Relaxed structures from a DFT study of an adatom of N on free-standing monolayer 2H-MoS2

They can include metastable forms and reference structures, such as a clean host or a free molecule. Learned potentials proposed many of the starting structures, and made any amorphous part.

A slab (Mo36NS72, net moment 1 μB), relaxed in HSE06:
109
Lattice="18.902 0 0 -9.451 16.3696 0 0 0 19" pbc="T T F"
S 0.009 1.824 7.297
S 3.145 1.828 7.386
S 6.298 1.821 7.405
S 9.45 1.82 7.409
S 12.602 1.82 7.401
S 15.748 1.821 7.37
S -1.576 4.549 7.366
S 1.581 4.537 7.385
S 4.725 4.546 7.402
S 7.875 4.547 7.41
S 11.024 4.546 7.407
S 14.174 4.547 7.393
S -3.151 7.274 7.396
S 0.002 7.277 7.392
S 3.151 7.271 7.404
S 6.3 7.274 7.41
S 9.45 7.274 7.409
S 12.6 7.275 7.404
S -4.726 10.003 7.403
S -1.575 10.004 7.402
S 1.577 10.003 7.405
S 4.726 10.002 7.408
S 7.875 10.002 7.406
S 11.025 10.002 7.404
S -6.301 12.731 7.396
S -3.149 12.732 7.402
S 0.001 12.732 7.406
S 3.151 12.731 7.405
S 6.302 12.731 7.4
S 9.45 12.729 7.392
S -7.874 15.458 7.365
S -4.722 15.461 7.393
S -1.575 15.462 7.406
S 1.574 15.461 7.406
S 4.722 15.458 7.392
S 7.875 15.456 7.369
Mo 0.004 0.039 8.88
Mo 3.139 0.004 8.927
Mo 6.295 0.002 8.949
Mo 12.607 0.002 8.948
Mo 15.762 0.005 8.924
Mo -1.538 2.712 8.882
Mo 1.535 2.705 8.915
Mo 4.713 2.727 8.946
Mo 14.19 2.728 8.937
Mo -3.143 5.445 8.933
Mo -0.002 5.444 8.927
Mo 3.143 5.446 8.945
Mo 12.605 5.454 8.95
Mo -4.724 8.181 8.949
Mo -1.574 8.179 8.944
Mo 1.574 8.179 8.949
Mo -6.302 10.916 8.949
Mo -3.151 10.912 8.95
Mo 9.451 10.916 8.949
Mo -4.729 13.644 8.944
Mo 4.73 13.645 8.947
Mo -7.882 13.653 8.933
Mo 7.883 13.652 8.936
Mo 9.451 0.001 8.955
Mo 7.872 2.728 8.956
Mo 11.03 2.728 8.954
Mo 6.297 5.454 8.956
Mo 9.451 5.456 8.957
Mo 4.724 8.181 8.956
Mo 7.875 8.185 8.957
Mo 11.027 8.185 8.954
Mo 0 10.911 8.952
Mo 3.151 10.912 8.954
Mo 6.303 10.916 8.953
Mo -1.576 13.642 8.952
Mo 1.577 13.642 8.953
N -0.031 1.798 10.054
S 3.114 1.813 10.479
S 6.288 1.818 10.498
S 9.452 1.819 10.502
S 12.618 1.821 10.494
S 15.802 1.824 10.465
S -1.558 4.501 10.463
S 1.552 4.518 10.478
S 4.715 4.541 10.498
S 7.873 4.546 10.504
S 11.032 4.546 10.502
S 14.19 4.541 10.489
S -3.144 7.26 10.489
S -0.003 7.258 10.487
S 3.144 7.264 10.498
S 6.299 7.274 10.504
S 9.452 7.276 10.504
S 12.606 7.273 10.499
S -4.726 10.003 10.496
S -1.576 9.997 10.496
S 1.574 9.998 10.499
S 4.727 10.004 10.502
S 7.878 10.009 10.501
S 11.026 10.008 10.498
S -6.311 12.744 10.489
S -3.156 12.733 10.496
S 0 12.731 10.5
S 3.156 12.735 10.499
S 6.311 12.745 10.493
S 9.453 12.746 10.488
S -7.908 15.498 10.462
S -4.742 15.465 10.487
S -1.58 15.461 10.499
S 1.581 15.463 10.499
S 4.743 15.47 10.487
S 7.906 15.501 10.464
S 0.051 1.847 11.703

A slab (Mo36NS72, net moment 1 μB), relaxed in HSE06:
109
Lattice="18.902 0 0 -9.451 16.3696 0 0 0 19" pbc="T T F"
S 9.455 1.809 7.639
S 4.739 4.556 7.646
S 7.896 4.552 7.633
S 6.314 7.291 7.633
S 9.473 7.289 7.649
S 4.719 10.013 7.639
S 3.129 12.722 7.648
S 1.555 15.447 7.648
S 3.165 1.81 7.717
S 6.314 1.804 7.654
S 12.6 1.814 7.654
S 15.762 1.82 7.728
S 1.574 4.565 7.717
S 11.048 4.553 7.652
S 14.203 4.55 7.701
S -3.141 7.25 7.722
S -0.017 7.237 7.726
S 3.144 7.295 7.654
S 12.621 7.281 7.683
S -4.729 10.002 7.706
S -1.593 9.983 7.702
S 1.551 9.99 7.669
S 7.891 10.02 7.652
S 11.04 10.019 7.683
S -3.178 12.728 7.702
S -0.028 12.716 7.67
S 6.295 12.734 7.655
S -6.319 12.754 7.722
S 9.466 12.754 7.701
S -1.6 15.447 7.669
S -4.768 15.465 7.726
S 4.708 15.451 7.657
S 7.881 15.469 7.729
S -1.562 4.483 7.786
S -7.925 15.504 7.786
S 0.033 1.838 7.885
Mo 6.301 0.002 9.229
Mo 4.777 2.742 9.211
Mo 7.893 2.731 9.186
Mo 11.02 2.725 9.193
Mo 14.141 2.717 9.235
Mo 3.188 5.495 9.211
Mo 6.325 5.471 9.18
Mo 9.463 5.462 9.188
Mo 12.604 5.456 9.225
Mo 1.576 8.185 9.229
Mo 4.736 8.199 9.186
Mo 7.886 8.193 9.188
Mo 11.032 8.189 9.219
Mo -0.011 10.906 9.228
Mo 3.14 10.907 9.198
Mo 6.294 10.91 9.193
Mo 9.451 10.916 9.225
Mo -1.587 13.637 9.228
Mo 1.557 13.632 9.202
Mo 4.701 13.627 9.199
Mo 7.849 13.617 9.235
Mo 6.252 16.342 9.243
Mo -0.011 16.364 9.198
Mo 3.125 16.357 9.199
Mo 3.143 0.02 9.306
Mo 1.706 2.805 9.321
Mo 0.014 5.441 9.305
Mo 15.756 5.441 9.285
Mo -4.724 8.179 9.252
Mo -1.579 8.175 9.265
Mo -6.305 10.918 9.252
Mo -3.157 10.91 9.251
Mo -4.736 13.643 9.266
Mo 11.015 13.654 9.285
Mo 17.272 2.65 9.358
Mo 9.355 16.362 9.358
S 9.451 1.818 10.74
S 11.015 4.541 10.748
S 4.78 4.579 10.745
S 7.892 4.556 10.73
S 6.315 7.286 10.73
S 9.447 7.274 10.745
S 4.725 10.005 10.74
S 7.865 9.998 10.748
S 3.131 12.72 10.747
S 1.555 15.451 10.747
N -0.677 1.428 10.835
S 6.347 1.835 10.757
S 12.557 1.801 10.757
S 15.622 1.773 10.819
S 3.293 1.853 10.822
S 14.148 4.534 10.795
S 1.675 4.655 10.821
S -3.157 7.274 10.817
S 0.013 7.291 10.813
S 3.187 7.309 10.757
S 12.589 7.269 10.78
S -4.731 10.001 10.799
S -1.574 10.008 10.797
S 1.58 10.007 10.766
S 11.014 9.996 10.78
S -6.306 12.728 10.817
S -3.147 12.732 10.797
S -0.003 12.731 10.767
S 6.263 12.704 10.757
S 9.425 12.714 10.795
S 4.669 15.428 10.764
S 7.771 15.372 10.819
S -4.705 15.464 10.813
S -1.57 15.463 10.767
S -1.583 4.518 10.859
S -7.905 15.468 10.859
S 0.611 2.173 11.367

A slab (Mo36NS72, charge +1), relaxed in rev-vdW-DF2:
109
Lattice="19.0201 0 0 -9.5101 16.4719 0 0 0 19" pbc="T T F"
S 9.522 1.825 7.747
S 4.768 4.571 7.739
S 7.943 4.567 7.724
S 11.118 4.567 7.745
S 3.167 7.334 7.723
S 6.351 7.318 7.703
S 9.53 7.313 7.715
S 12.697 7.308 7.747
S 1.566 10.062 7.734
S 4.743 10.067 7.701
S 7.935 10.062 7.704
S 11.111 10.062 7.729
S -0.017 12.813 7.748
S 3.154 12.816 7.731
S 6.317 12.801 7.717
S 9.525 12.814 7.742
S 3.174 1.83 7.804
S 6.347 1.823 7.756
S 12.707 1.833 7.783
S 1.584 4.606 7.794
S 14.29 4.555 7.801
S -3.164 7.293 7.784
S -0.016 7.301 7.786
S -4.753 10.062 7.753
S -1.597 10.057 7.759
S -6.345 12.824 7.769
S -3.188 12.819 7.764
S 7.9 15.549 7.815
S -7.954 15.585 7.833
S -4.791 15.575 7.802
S -1.601 15.559 7.761
S 1.58 15.562 7.755
S 4.745 15.567 7.775
S 15.91 1.84 7.901
S -1.567 4.506 7.894
S 0.025 1.845 8.004
Mo 6.338 0.005 9.341
Mo 9.504 -0.001 9.322
Mo 7.939 2.749 9.309
Mo 11.097 2.744 9.325
Mo 4.788 2.756 9.334
Mo 3.209 5.532 9.313
Mo 6.362 5.499 9.286
Mo 9.521 5.491 9.294
Mo 12.682 5.489 9.332
Mo -1.59 8.24 9.345
Mo 1.589 8.244 9.315
Mo 4.767 8.246 9.273
Mo 7.935 8.233 9.271
Mo 11.1 8.231 9.297
Mo 14.263 8.235 9.328
Mo -3.177 10.982 9.327
Mo -0.007 10.981 9.314
Mo 3.165 10.977 9.288
Mo 6.332 10.962 9.27
Mo 9.513 10.966 9.289
Mo 12.677 10.977 9.317
Mo -4.765 13.727 9.346
Mo -1.594 13.727 9.326
Mo 1.574 13.722 9.312
Mo 4.739 13.71 9.31
Mo 7.897 13.663 9.309
Mo 11.09 13.716 9.349
Mo 3.156 16.466 9.341
Mo 3.156 0.018 9.4
Mo 14.253 2.743 9.395
Mo 1.698 2.844 9.422
Mo 0.008 5.512 9.396
Mo 15.841 5.495 9.39
Mo 6.302 16.434 9.393
Mo 9.446 16.397 9.451
Mo -1.581 2.743 9.572
S 6.356 7.334 10.844
S 4.758 10.061 10.847
S 7.92 10.05 10.843
S 6.374 1.844 10.898
S 9.508 1.833 10.888
S 12.641 1.819 10.922
S 4.804 4.61 10.878
S 7.938 4.589 10.864
S 11.082 4.581 10.885
S 14.23 4.593 10.943
S 9.507 7.324 10.855
S 12.666 7.329 10.887
S -3.185 7.354 10.923
S 0.012 7.369 10.922
S 3.209 7.367 10.869
S -4.764 10.068 10.892
S -1.587 10.081 10.897
S 1.592 10.076 10.874
S 11.085 10.053 10.869
S 6.311 12.749 10.866
S -6.344 12.789 10.906
S -3.171 12.808 10.901
S -0.004 12.808 10.886
S 3.157 12.79 10.871
S 9.495 12.763 10.883
S 7.817 15.378 10.936
S 1.564 15.542 10.894
S 4.703 15.51 10.921
S -4.742 15.551 10.927
S -1.584 15.555 10.898
N -0.574 1.166 10.984
S 15.758 1.8 11.009
S 3.261 1.853 10.959
S -1.628 4.675 11.018
S 1.685 4.728 10.951
S -7.928 15.517 10.959
S 0.288 2.463 11.299

A slab (Mo36NS72, net moment 1 μB), relaxed in rev-vdW-DF2:
109
Lattice="19.0201 0 0 -9.5101 16.4719 0 0 0 19" pbc="T T F"
S 3.171 1.832 7.183
S 6.341 1.83 7.186
S 9.511 1.83 7.187
S 12.681 1.83 7.19
S 15.844 1.834 7.18
S 0.002 1.851 7.167
S -1.587 4.577 7.189
S 1.586 4.581 7.185
S 4.755 4.577 7.184
S 7.926 4.575 7.185
S 11.096 4.575 7.187
S 14.264 4.578 7.188
S -3.171 7.322 7.19
S -0.001 7.323 7.188
S 3.168 7.322 7.186
S 6.339 7.32 7.184
S 9.511 7.32 7.186
S 12.681 7.321 7.189
S -4.755 10.067 7.191
S -1.586 10.067 7.191
S 1.583 10.067 7.188
S 4.751 10.063 7.185
S 7.924 10.065 7.184
S 11.099 10.063 7.186
S -6.34 12.812 7.191
S -3.17 12.811 7.191
S -0.001 12.812 7.19
S 3.168 12.813 7.189
S 6.323 12.8 7.168
S 9.523 12.803 7.177
S -7.912 15.55 7.177
S -4.751 15.555 7.186
S -1.584 15.556 7.189
S 1.583 15.556 7.189
S 4.749 15.56 7.182
S 7.919 15.56 7.21
Mo 0.023 0.034 8.733
Mo 3.174 0 8.75
Mo 7.909 13.689 8.733
Mo 6.341 0.001 8.755
Mo 9.51 0.001 8.757
Mo 15.828 0.015 8.757
Mo -1.582 2.741 8.751
Mo 1.583 2.749 8.751
Mo 4.756 2.747 8.752
Mo 7.925 2.746 8.754
Mo 11.095 2.746 8.756
Mo 14.267 2.749 8.756
Mo -3.172 5.492 8.757
Mo 0 5.492 8.755
Mo 3.171 5.492 8.753
Mo 6.34 5.491 8.752
Mo 9.51 5.49 8.754
Mo 12.679 5.491 8.757
Mo -4.755 8.236 8.758
Mo -1.585 8.236 8.757
Mo 1.584 8.237 8.755
Mo 4.754 8.235 8.753
Mo 7.924 8.235 8.752
Mo 11.095 8.235 8.755
Mo -6.341 10.981 8.758
Mo -3.171 10.982 8.759
Mo 0 10.982 8.758
Mo 3.169 10.98 8.755
Mo 6.336 10.981 8.751
Mo 9.512 10.978 8.75
Mo -7.928 13.728 8.756
Mo -4.755 13.728 8.758
Mo -1.585 13.727 8.758
Mo 1.584 13.728 8.758
Mo 4.761 13.727 8.752
Mo 3.168 16.468 8.757
S 0.002 1.833 10.324
S 3.171 1.832 10.318
S 6.339 1.832 10.321
S 9.509 1.832 10.323
S 12.679 1.831 10.324
S 15.849 1.837 10.326
S -1.584 4.572 10.321
S 1.586 4.577 10.321
S 4.755 4.576 10.32
S 7.924 4.576 10.321
S 11.094 4.576 10.323
S 14.264 4.578 10.326
S -3.17 7.321 10.326
S 0 7.32 10.324
S 3.17 7.321 10.322
S 6.34 7.321 10.321
S 9.508 7.321 10.321
S 12.679 7.321 10.325
S -4.756 10.066 10.327
S -1.585 10.066 10.326
S 1.585 10.066 10.324
S 4.754 10.065 10.321
S 7.924 10.065 10.318
S 11.093 10.064 10.323
S -6.343 12.813 10.325
S -3.171 12.812 10.327
S 0 12.811 10.326
S 3.174 12.813 10.322
S 6.339 12.808 10.324
S 9.504 12.804 10.319
S 7.963 15.534 10.304
S -7.922 15.566 10.319
S -4.755 15.559 10.323
S -1.586 15.558 10.325
S 1.582 15.557 10.326
S 4.749 15.555 10.325
N 7.873 15.59 11.833

A slab (Mo36NS72, charge -1), relaxed in rev-vdW-DF2:
109
Lattice="19.0201 0 0 -9.5101 16.4719 0 0 0 19" pbc="T T F"
S 3.167 1.828 7.191
S 6.34 1.828 7.197
S 9.51 1.828 7.197
S 12.683 1.828 7.191
S -0.002 1.855 7.168
S 15.852 1.856 7.168
S -1.585 4.583 7.196
S 1.583 4.583 7.195
S 4.753 4.576 7.197
S 7.925 4.576 7.198
S 11.097 4.577 7.197
S 14.267 4.583 7.195
S -3.168 7.325 7.203
S -0.002 7.325 7.203
S 3.167 7.323 7.201
S 6.338 7.323 7.197
S 9.512 7.323 7.197
S 12.684 7.323 7.201
S -4.751 10.065 7.203
S -1.585 10.066 7.205
S 1.581 10.065 7.203
S 4.748 10.064 7.195
S 7.925 10.07 7.192
S 11.102 10.064 7.196
S -6.333 12.807 7.196
S -3.167 12.808 7.203
S -0.003 12.808 7.203
S 3.163 12.807 7.196
S 6.317 12.8 7.168
S 9.533 12.8 7.169
S -7.904 15.543 7.168
S 4.734 15.543 7.169
S -4.75 15.551 7.195
S -1.585 15.553 7.201
S 1.58 15.551 7.195
S 7.925 15.557 7.187
Mo 0.024 0.013 8.717
Mo 15.826 0.014 8.718
Mo 7.925 13.699 8.718
Mo -1.585 2.745 8.752
Mo 1.577 2.748 8.754
Mo 4.752 2.744 8.761
Mo 7.925 2.744 8.764
Mo 11.098 2.744 8.761
Mo 14.273 2.748 8.754
Mo -3.169 5.494 8.767
Mo -0.001 5.494 8.767
Mo 3.168 5.491 8.766
Mo 6.339 5.491 8.764
Mo 9.511 5.491 8.764
Mo 12.682 5.491 8.766
Mo -4.753 8.237 8.771
Mo -1.585 8.237 8.773
Mo 1.583 8.237 8.771
Mo 4.753 8.238 8.766
Mo 7.925 8.239 8.761
Mo 11.097 8.238 8.766
Mo -6.337 10.98 8.767
Mo -3.169 10.981 8.773
Mo -0.001 10.981 8.773
Mo 3.167 10.98 8.767
Mo 6.334 10.987 8.754
Mo 9.516 10.987 8.754
Mo -7.925 13.727 8.752
Mo -4.752 13.724 8.767
Mo -1.585 13.724 8.771
Mo 1.582 13.724 8.766
Mo 4.755 13.726 8.752
Mo -6.342 16.464 8.754
Mo -3.171 16.47 8.766
Mo 0.001 16.47 8.766
Mo 3.172 16.464 8.754
S -0.004 1.813 10.318
S 3.161 1.825 10.321
S 6.337 1.83 10.33
S 9.513 1.83 10.33
S 12.689 1.825 10.321
S 15.854 1.813 10.318
S -1.585 4.567 10.329
S 1.582 4.57 10.331
S 4.753 4.573 10.33
S 7.925 4.575 10.33
S 11.097 4.573 10.331
S 14.268 4.57 10.331
S -3.17 7.319 10.339
S 0 7.319 10.339
S 3.17 7.32 10.335
S 6.341 7.324 10.331
S 9.509 7.324 10.331
S 12.68 7.321 10.335
S -4.756 10.067 10.339
S -1.585 10.066 10.341
S 1.586 10.067 10.339
S 4.758 10.072 10.331
S 7.925 10.077 10.322
S 11.092 10.072 10.331
S -6.347 12.816 10.329
S -3.171 12.812 10.339
S 0.001 12.812 10.339
S 3.177 12.816 10.329
S 6.353 12.824 10.319
S 9.497 12.824 10.318
S -7.942 15.562 10.318
S -4.761 15.557 10.331
S -1.585 15.558 10.335
S 1.591 15.557 10.331
S 4.772 15.562 10.318
S 7.925 15.556 10.332
N 7.926 15.557 11.832
